Relaxed structures: amorphous Si53Al47 oxynitride with 15% N

A learned potential made each cell by melting and quenching, and DFT then relaxed it at 0 K.

A cell of the glass, with its volume free (Al19N9O55Si20), relaxed in r2SCAN+rVV10:
103
Lattice="10.7668 0 0 0 10.7668 0 0 0 10.7668" pbc="T T T"
O 10.68 2.952 0.126
O 8.665 4.738 0.135
O 9.415 0.042 0.214
O 2.878 9.677 0.215
O 0.471 5.453 0.432
O 8.943 8.039 0.382
Al 2.19 5.54 0.526
O 0.758 8.218 0.467
N 5.281 8.706 0.626
Al 1.806 0.313 0.666
Si 10.115 4.382 0.755
Si 6.279 7.412 0.887
Al 10.132 9.195 0.917
O 7.742 2.085 0.952
O 2.338 1.991 1.1
O 5.586 5.966 1.153
Si 8.427 0.711 1.333
Al 2.17 8.588 1.588
O 4.919 0.86 1.654
O 5.538 3.515 1.703
O 2.607 6.813 1.772
Al 5.112 9.919 2.008
N 0.878 10.176 1.974
O 7.293 10.473 1.982
O 2.278 4.382 2.244
O 7.135 7.716 2.243
O 9.808 4.248 2.363
Si 5.718 4.983 2.439
Si 5.206 2.149 2.535
Si 2.426 2.789 2.54
O 9.356 0.885 2.705
O 3.487 9.168 2.679
O 9.55 9.074 2.764
O 7.219 4.917 3.051
Si 10.479 10.519 3.148
Al 2.897 5.797 3.24
Si 8.388 7.963 3.227
O 3.829 2.532 3.306
Si 8.805 5.012 3.365
O 9.185 6.59 3.445
O 1.333 2.129 3.535
O 4.583 5.395 3.481
Al 7.053 0.17 3.664
O 6.422 1.886 3.66
O 5.535 10.045 3.783
Al 3.9 9.534 4.322
O 1.956 6.219 4.613
O 7.768 8.574 4.592
O 2.975 0.255 4.703
N 0.112 0.077 4.754
Si 1.498 1.053 4.771
O 9.051 4.373 4.816
N 7.781 0.398 5.379
Al 6.562 1.951 5.512
O 3.946 8.594 5.708
O 4.951 2.174 5.934
Si 7.666 9.503 5.937
Al 9.631 0.593 6.05
Al 3.577 1.246 6.137
Si 1.435 6.048 6.125
O 10.152 2.428 6.211
Si 9.002 3.663 6.238
N 1.867 1.786 6.253
O 1.32 4.424 6.419
O 10.745 6.7 6.441
O 9.238 9.421 6.532
N 7.516 3.032 6.61
Si 0.908 2.964 6.923
O 6.453 9.165 6.879
Al 4.712 9.107 7.131
O 2.492 6.639 7.214
O 4.192 0.103 7.363
O 9.526 4.491 7.474
Al 9.544 6.181 7.576
O 9.9 0.473 7.96
O 7.861 6.552 8.088
Si 9.793 9.591 8.108
Si 7.231 2.693 8.239
O 6.392 1.304 8.253
O 0.731 2.858 8.534
Si 3.438 6.804 8.525
Si 4.847 0.988 8.6
O 0.416 8.959 8.558
N 4.641 5.644 8.657
N 4.102 8.376 8.71
O 3.961 2.316 8.851
Al 6.447 5.746 8.869
O 8.515 9.001 8.889
O 8.58 2.425 9.196
O 9.969 6.767 9.197
N 6.435 3.843 9.297
Al 4.414 3.969 9.328
Al 10.246 1.635 9.433
Al 0.734 7.574 9.629
Si 8.504 7.541 9.66
O 2.283 6.677 9.754
O 4.866 10.739 9.815
O 1.106 0.961 9.982
Si 4.281 9.26 10.141
Al 1.663 2.729 10.191
O 6.983 6.971 10.192
O 2.854 4.117 10.324
Al 7.708 3.356 10.578

A cell of the glass, with its volume free (Al18N10O54Si21), relaxed in r2SCAN+rVV10:
103
Lattice="10.7938 0 0 0 10.7938 0 0 0 10.7938" pbc="T T T"
O 1.172 0.544 0.176
O 8.959 5.251 0.168
Al 2.905 0.403 0.371
N 7.08 3.128 0.351
O 0.823 5.113 0.496
Si 10.347 6.091 0.495
N 3.138 6.949 0.464
N 7.528 8.174 0.46
O 5.889 6.066 0.757
O 6.162 0.662 0.932
O 3.642 4.231 1.13
Al 2.382 5.446 1.134
Al 8.449 9.694 1.075
O 10.236 9.695 1.11
O 3.437 1.628 1.418
Si 6.689 2.113 1.621
Al 3.462 8.313 1.64
O 2.589 9.864 1.559
Si 6.496 7.449 1.702
O 5.189 8.391 1.727
Al 0.82 10.585 1.914
O 10.143 6.62 2.026
Si 3.896 2.984 2.11
O 10.774 1.346 2.363
O 8.056 1.634 2.378
O 5.496 2.727 2.52
O 7.717 9.616 2.645
O 2.216 5.816 2.878
O 6.872 6.769 3.11
Si 9.443 1.453 3.196
O 3.008 8.068 3.345
Si 10.358 5.988 3.511
N 3.085 3.248 3.576
O 0.96 9.903 3.617
N 0.403 4.453 3.883
Si 2.097 4.541 3.986
O 0.424 7.253 4.246
Al 2.599 9.582 4.221
Si 7.327 9.607 4.192
O 9.483 0.203 4.283
N 8.991 5.387 4.297
O 9.166 2.552 4.429
Si 2.129 7.042 4.353
Al 7.281 5.846 4.595
Al 10.335 9.42 4.615
O 3.573 0.191 4.65
O 5.835 9.214 4.73
O 7.09 0.394 4.77
Si 9.847 4.023 4.826
Al 3.343 2.009 4.854
O 8.62 8.736 4.899
O 2.515 5.66 5.176
Al 5.323 0.08 5.3
O 6.582 4.297 5.269
O 5.042 2.012 5.421
O 2.312 8.322 5.508
Al 8.556 1.126 5.691
O 2.131 2.621 5.925
O 7.336 6.797 6.118
Si 6.114 3.049 6.156
O 0.156 9.632 6.301
O 10.081 3.816 6.379
O 7.267 1.975 6.684
Al 8.276 8.272 6.742
O 9.974 1.258 6.789
Al 1.599 8.731 7.089
N 8.29 10.183 7.097
O 5.205 10.784 7.185
O 4.957 6.104 7.376
Si 9.96 10.545 7.356
Si 2.284 2.828 7.506
O 5.417 3.557 7.549
O 9.708 7.662 7.482
Al 6.645 6.336 7.648
O 2.716 9.908 7.649
Al 6.901 0.379 7.759
O 2.924 4.287 7.877
O 3.283 1.672 8.001
Si 10.319 3.59 7.95
Si 4.432 4.757 8.027
O 1.358 7.344 8.073
Si 3.786 0.145 8.164
O 0.893 2.81 8.294
O 7.307 7.826 8.335
N 10.203 5.243 8.519
Si 10.669 6.896 8.516
O 10.641 10.23 8.764
N 9.06 3.096 9.001
O 7.283 5.233 9.038
O 6.565 1.419 9.187
Si 8.865 4.738 9.421
O 6.583 9.928 9.461
O 4.739 5.051 9.687
O 5.245 7.69 9.687
N 4.145 0.079 9.843
Si 6.742 8.339 9.767
Al 8.068 2.028 10.029
O 10.446 7.261 10.14
Si 5.746 0.358 10.202
Al 10.461 10.715 10.388
O 8.759 0.463 10.648
Al 6.363 4.635 10.556
Si 4.549 6.533 10.562
